Relaxed point defects in Ta3O7Br (Cmcm)

Each is one defect in a periodic cell, named by the atoms that it adds and removes. Nearby atoms may have rearranged, and its site needn't be the most stable one. Unless it was free, the lattice is the bulk crystal's, which may come from another functional.

Zr in place of one Ta atom (Br10O70Ta29Zr, charge +1), loosely relaxed in r2SCAN+rVV10:
110
Lattice="-3.8499 0 -7.6702 7.6999 0 -3.8351 -1.925 -23.3286 3.8351" pbc="T T T"
O 3.852 -0.841 -10.548
O -0.014 -7.316 -8.662
Ta 3.853 -5.141 -8.659
O 0.003 -3.239 -8.652
Ta 1.937 -15.456 -8.62
Br 1.901 -13.012 -8.641
O 3.863 -7.35 -8.65
O 1.924 -5.231 -8.632
Ta 0.003 -5.114 -8.646
O 3.829 -3.254 -8.636
Ta 0.001 -1.317 -8.629
O 1.925 -1.304 -8.625
Ta 3.85 -1.34 -8.633
O -1.938 -8.028 -6.798
O 1.891 -7.872 -6.763
O 0.004 -22.018 -6.71
Ta 1.929 -21.964 -6.717
O 1.93 -20.061 -6.717
Ta 1.933 -18.165 -6.705
O 0.009 -18.098 -6.7
O 1.942 -15.967 -6.703
Ta 3.832 -7.856 -6.73
Ta -0.026 -7.801 -6.731
O -3.853 -5.711 -6.716
O -0.031 -5.667 -6.743
O 3.892 -5.724 -6.74
O 0 -0.833 -6.707
O 3.854 -0.832 -6.714
Br 3.495 -10.388 -6.576
Br 0.095 -10.335 -6.567
O -0.078 -7.306 -4.863
O -1.922 -22.473 -4.791
O 1.931 -22.48 -4.798
O -1.922 -17.631 -4.778
O 1.937 -17.643 -4.784
O -3.837 -15.455 -4.782
O 0.011 -15.484 -4.791
Ta 1.936 -15.469 -4.782
O 3.866 -15.463 -4.775
Ta -1.912 -15.439 -4.777
Br 1.933 -13.037 -4.771
O 3.905 -7.341 -4.831
O 1.928 -5.257 -4.839
O -1.929 -5.185 -4.83
O 5.771 -5.196 -4.802
Ta 0.003 -5.15 -4.786
Ta 3.854 -5.128 -4.833
O 0.027 -3.256 -4.786
O 3.827 -3.249 -4.834
O -1.924 -1.328 -4.793
Ta 0.003 -1.345 -4.79
O 1.928 -1.296 -4.792
Ta 3.85 -1.328 -4.8
O 5.774 -1.325 -4.791
Br -1.903 -12.992 -4.725
O 1.975 -7.936 -2.981
O -3.845 -22.017 -2.878
Ta -1.92 -21.957 -2.866
O 0.005 -22.014 -2.879
Ta 1.93 -21.958 -2.882
O 3.854 -22.02 -2.88
O -1.919 -20.056 -2.858
O 1.935 -20.058 -2.873
Ta -1.917 -18.158 -2.865
Ta 1.933 -18.16 -2.864
O -3.841 -18.101 -2.858
O 0.008 -18.103 -2.867
O 3.859 -18.097 -2.862
O -1.914 -15.958 -2.865
O 1.932 -15.969 -2.864
O -2.037 -8.328 -2.942
O 5.761 -8.065 -2.885
Zr -0.046 -7.932 -2.891
Ta 3.824 -7.792 -2.896
O -0.036 -5.675 -2.89
O 3.868 -5.684 -2.909
O 0 -0.843 -2.872
O 3.853 -0.829 -2.879
Br 0.446 -10.565 -2.689
Br 3.681 -10.379 -2.744
O -1.923 -22.479 -0.955
O 1.932 -22.474 -0.962
O 5.793 -17.64 -0.951
O 3.863 -15.51 -0.955
O 0.013 -15.438 -0.958
Br -1.921 -12.961 -0.972
Ta 0.004 -5.17 -0.978
O 1.925 -5.228 -1.005
Ta 0.002 -1.362 -0.958
O 1.927 -1.31 -0.957
O -1.911 -17.621 -0.948
O 1.926 -17.64 -0.944
Ta 1.942 -15.465 -0.939
Ta -1.912 -15.445 -0.948
O -0.054 -7.337 -0.924
O 0.01 -3.268 -0.938
Br 2.008 -13.031 -0.813
Ta -1.921 -21.963 0.965
O 0.005 -22.014 0.957
Ta 1.93 -21.955 0.958
O -1.923 -20.06 0.962
O 1.936 -20.057 0.971
Ta -1.917 -18.162 0.967
Ta 1.932 -18.159 0.977
O 0.008 -18.108 0.97
O -1.903 -15.96 0.967
O 1.928 -15.967 0.977
Ta -0.028 -7.891 0.951
Br 0.005 -10.389 1.093
O -1.923 -22.483 2.876

Zr in place of one Ta atom (Br10O70Ta29Zr, atomic moments summing to 0.8 μB), loosely relaxed in r2SCAN+rVV10:
110
Lattice="-3.8499 0 -7.6702 7.6999 0 -3.8351 -1.925 -23.3286 3.8351" pbc="T T T"
O 3.848 -0.845 -10.545
O -0.015 -3.235 -8.655
Ta 1.94 -15.456 -8.613
Br 1.921 -13.022 -8.638
O 3.824 -7.356 -8.642
O 0.009 -7.31 -8.646
O 1.917 -5.186 -8.639
Ta 3.846 -5.157 -8.648
Ta -0.003 -5.127 -8.63
O 3.841 -3.253 -8.62
Ta 3.847 -1.355 -8.629
Ta -0.005 -1.331 -8.629
O 1.922 -1.293 -8.625
O -1.952 -7.825 -6.774
O 0.003 -22.02 -6.71
Ta 1.929 -21.972 -6.713
O 1.929 -20.069 -6.711
Ta 1.932 -18.172 -6.699
O 0.007 -18.114 -6.688
O 1.938 -15.977 -6.697
Ta -0.01 -7.861 -6.729
Ta 3.837 -7.924 -6.731
O 1.896 -7.82 -6.728
O -3.882 -5.685 -6.708
O 3.869 -5.707 -6.737
O -0.018 -5.619 -6.741
O -0.001 -0.837 -6.707
O 3.85 -0.836 -6.712
Br 3.618 -10.357 -6.648
Br -0.052 -10.295 -6.65
O -0.045 -7.292 -4.872
O -1.922 -22.471 -4.791
O 1.927 -22.477 -4.795
O 1.935 -17.659 -4.777
O -1.919 -17.65 -4.77
O -3.836 -15.501 -4.776
Ta -1.91 -15.451 -4.767
O 0.012 -15.518 -4.775
Ta 1.941 -15.472 -4.779
O 3.865 -15.514 -4.769
Br 1.943 -13.06 -4.83
O 3.905 -7.338 -4.836
O -1.936 -5.183 -4.82
Ta -0.005 -5.163 -4.8
O 1.925 -5.218 -4.795
O 5.767 -5.156 -4.812
Ta 3.849 -5.148 -4.849
O 0.009 -3.251 -4.796
O 3.823 -3.249 -4.841
Ta -0.002 -1.356 -4.79
O -1.927 -1.297 -4.792
O 1.923 -1.28 -4.788
Ta 3.846 -1.345 -4.799
O 5.772 -1.307 -4.79
Br -1.906 -13.014 -4.722
O -3.846 -22.019 -2.878
Ta -1.921 -21.966 -2.866
O 0.003 -22.019 -2.878
Ta 1.93 -21.966 -2.879
O 3.853 -22.02 -2.879
O -1.918 -20.064 -2.855
O 1.931 -20.065 -2.869
Ta -1.919 -18.166 -2.855
Ta 1.931 -18.168 -2.859
O -3.842 -18.115 -2.853
O 0.008 -18.112 -2.856
O 3.858 -18.112 -2.855
O -1.916 -15.968 -2.855
O 1.936 -15.975 -2.858
O -1.993 -8.193 -2.949
O 5.751 -8.078 -2.884
Zr -0.019 -7.888 -2.892
O 1.99 -7.881 -2.944
Ta 3.847 -7.767 -2.895
O -0.041 -5.661 -2.886
O 3.889 -5.688 -2.909
O -0.004 -0.848 -2.871
O 3.851 -0.835 -2.879
Br 0.55 -10.549 -2.817
Br 3.577 -10.386 -2.813
O -1.924 -22.474 -0.953
O 1.93 -22.473 -0.96
Ta -0.004 -5.182 -0.961
O 1.919 -5.215 -1.019
Ta -0.002 -1.372 -0.954
O 1.923 -1.281 -0.957
O 1.932 -17.658 -0.937
O 5.787 -17.654 -0.943
O -1.915 -17.647 -0.939
O 0.014 -15.507 -0.947
Ta 1.942 -15.473 -0.933
O 3.865 -15.529 -0.945
Ta -1.909 -15.449 -0.937
Br -1.91 -13.001 -0.935
O -0.072 -7.322 -0.912
O 0.016 -3.263 -0.924
Br 1.974 -13.061 -0.842
Ta -1.921 -21.972 0.967
O 0.003 -22.022 0.959
Ta 1.929 -21.964 0.959
O -1.92 -20.069 0.972
O 1.93 -20.065 0.974
Ta -1.918 -18.171 0.975
Ta 1.931 -18.166 0.983
O 0.007 -18.114 0.979
O -1.908 -15.97 0.976
O 1.934 -15.976 0.984
Br 0.08 -10.354 0.994
Ta -0.006 -7.913 0.959
O -1.928 -22.48 2.879
